Relaxed crystal structures

Sr3Fe2RhO9 (P4/mmm), relaxed in r2SCAN:
{"group": "P4/mmm", "cell": {"a": 3.865, "c": 11.641}, "sites": [["Sr", "1a", 0, 0, 0], ["Sr", "2g", 0, 0, 0.3247], ["Fe", "2h", 0.5, 0.5, 0.1638], ["Rh", "1d", 0.5, 0.5, 0.5], ["O", "1c", 0.5, 0.5, 0], ["O", "2e", 0, 0.5, 0.5], ["O", "2h", 0.5, 0.5, 0.328], ["O", "4i", 0, 0.5, 0.1638]]}

Sr2CoFeO6 (P4/mmm), relaxed in r2SCAN:
{"group": "P4/mmm", "cell": {"a": 3.782, "c": 7.74}, "sites": [["Sr", "2g", 0, 0, 0.2494], ["Fe", "1c", 0.5, 0.5, 0], ["Co", "1d", 0.5, 0.5, 0.5], ["O", "2f", 0, 0.5, 0], ["O", "2e", 0, 0.5, 0.5], ["O", "2h", 0.5, 0.5, 0.2405]]}

Sr4Fe4O11 (Pmm2), relaxed in r2SCAN:
{"group": "Pmm2", "cell": {"a": 5.455, "b": 7.734, "c": 5.461}, "sites": [["Sr", "1a", 0, 0, 0.0001], ["Sr", "1b", 0, 0.5, 0], ["Sr", "1c", 0.5, 0, 0.4869], ["Sr", "1d", 0.5, 0.5, 0.4915], ["Fe", "2g", 0, 0.2555, 0.5015], ["Fe", "2h", 0.5, 0.2393, 0.9908], ["O", "1a", 0, 0, 0.5098], ["O", "1b", 0, 0.5, 0.4715], ["O", "1c", 0.5, 0, 0.9651], ["O", "4i", 0.2619, 0.2775, 0.7585], ["O", "4i", 0.2639, 0.254, 0.2326]]}

Sr4Co2Fe2O11 (Pmm2), relaxed in r2SCAN:
{"group": "Pmm2", "cell": {"a": 5.443, "b": 7.687, "c": 5.446}, "sites": [["Sr", "1a", 0, 0, 0.0002], ["Sr", "1b", 0, 0.5, 0], ["Sr", "1c", 0.5, 0, 0.4892], ["Sr", "1d", 0.5, 0.5, 0.4933], ["Co", "2g", 0, 0.2357, 0.4983], ["Fe", "2h", 0.5, 0.2548, 0.9921], ["O", "1a", 0, 0, 0.512], ["O", "1c", 0.5, 0, 0.9778], ["O", "1d", 0.5, 0.5, 0.0168], ["O", "4i", 0.2375, 0.2765, 0.7339], ["O", "4i", 0.2383, 0.2535, 0.257]]}

Sr3CuFe2O8 (P4/mmm), relaxed in r2SCAN:
{"group": "P4/mmm", "cell": {"a": 3.819, "c": 11.788}, "sites": [["Sr", "1a", 0, 0, 0], ["Sr", "2g", 0, 0, 0.3486], ["Fe", "2h", 0.5, 0.5, 0.1731], ["Cu", "1d", 0.5, 0.5, 0.5], ["O", "2e", 0, 0.5, 0.5], ["O", "2h", 0.5, 0.5, 0.3262], ["O", "4i", 0, 0.5, 0.143]]}

Ba2Sr2Fe4O11 (P4/mmm), relaxed in r2SCAN:
{"group": "P4/mmm", "cell": {"a": 3.91, "c": 15.608}, "sites": [["Sr", "1a", 0, 0, 0], ["Sr", "1b", 0, 0, 0.5], ["Ba", "2g", 0, 0, 0.2511], ["Fe", "2h", 0.5, 0.5, 0.1286], ["Fe", "2h", 0.5, 0.5, 0.3784], ["O", "4i", 0, 0.5, 0.1067], ["O", "2h", 0.5, 0.5, 0.2485], ["O", "4i", 0, 0.5, 0.3783], ["O", "1d", 0.5, 0.5, 0.5]]}

Sr3Fe2ScO8 (P4/mmm), relaxed in r2SCAN:
{"group": "P4/mmm", "cell": {"a": 3.937, "c": 11.859}, "sites": [["Sr", "1a", 0, 0, 0], ["Sr", "2g", 0, 0, 0.3386], ["Fe", "2h", 0.5, 0.5, 0.167], ["Sc", "1d", 0.5, 0.5, 0.5], ["O", "2e", 0, 0.5, 0.5], ["O", "2h", 0.5, 0.5, 0.3194], ["O", "4i", 0, 0.5, 0.1395]]}

Sr5Fe3O10 (P4/mmm), relaxed in r2SCAN:
{"group": "P4/mmm", "cell": {"a": 3.881, "c": 16.129}, "sites": [["Sr", "1a", 0, 0, 0], ["Sr", "2g", 0, 0, 0.2253], ["Sr", "2h", 0.5, 0.5, 0.3945], ["Fe", "2h", 0.5, 0.5, 0.1262], ["Fe", "1b", 0, 0, 0.5], ["O", "4i", 0, 0.5, 0.1048], ["O", "2h", 0.5, 0.5, 0.2428], ["O", "2g", 0, 0, 0.3821], ["O", "2e", 0, 0.5, 0.5]]}

Sr3Fe2RuO9 (P4/mmm), relaxed in r2SCAN:
{"group": "P4/mmm", "cell": {"a": 3.875, "c": 11.667}, "sites": [["Sr", "1a", 0, 0, 0], ["Sr", "2g", 0, 0, 0.3226], ["Fe", "2h", 0.5, 0.5, 0.1627], ["Ru", "1d", 0.5, 0.5, 0.5], ["O", "1c", 0.5, 0.5, 0], ["O", "2e", 0, 0.5, 0.5], ["O", "2h", 0.5, 0.5, 0.3326], ["O", "4i", 0, 0.5, 0.1652]]}

Sr2CoFeO6 (P4/mmm), relaxed in r2SCAN:
{"group": "P4/mmm", "cell": {"a": 5.392, "c": 3.783}, "sites": [["Sr", "2e", 0, 0.5, 0.5], ["Fe", "1a", 0, 0, 0], ["Co", "1c", 0.5, 0.5, 0], ["O", "1b", 0, 0, 0.5], ["O", "1d", 0.5, 0.5, 0.5], ["O", "4j", 0.2468, 0.2468, 0]]}

Sr3MnFe2O8 (P4/mmm), relaxed in r2SCAN:
{"group": "P4/mmm", "cell": {"a": 3.843, "c": 11.562}, "sites": [["Sr", "1a", 0, 0, 0], ["Sr", "2g", 0, 0, 0.333], ["Fe", "2h", 0.5, 0.5, 0.1741], ["Mn", "1d", 0.5, 0.5, 0.5], ["O", "2e", 0, 0.5, 0.5], ["O", "2h", 0.5, 0.5, 0.3361], ["O", "4i", 0, 0.5, 0.1454]]}

Sr3Fe2AlO8 (Pmmm), relaxed in r2SCAN:
{"group": "Pmmm", "cell": {"a": 3.732, "b": 3.859, "c": 11.735}, "sites": [["Sr", "1a", 0, 0, 0], ["Sr", "2q", 0, 0, 0.347], ["Fe", "2t", 0.5, 0.5, 0.1759], ["Al", "1h", 0.5, 0.5, 0.5], ["O", "1d", 0.5, 0, 0.5], ["O", "1g", 0, 0.5, 0.5], ["O", "2r", 0, 0.5, 0.1355], ["O", "2s", 0.5, 0, 0.1532], ["O", "2t", 0.5, 0.5, 0.3317]]}
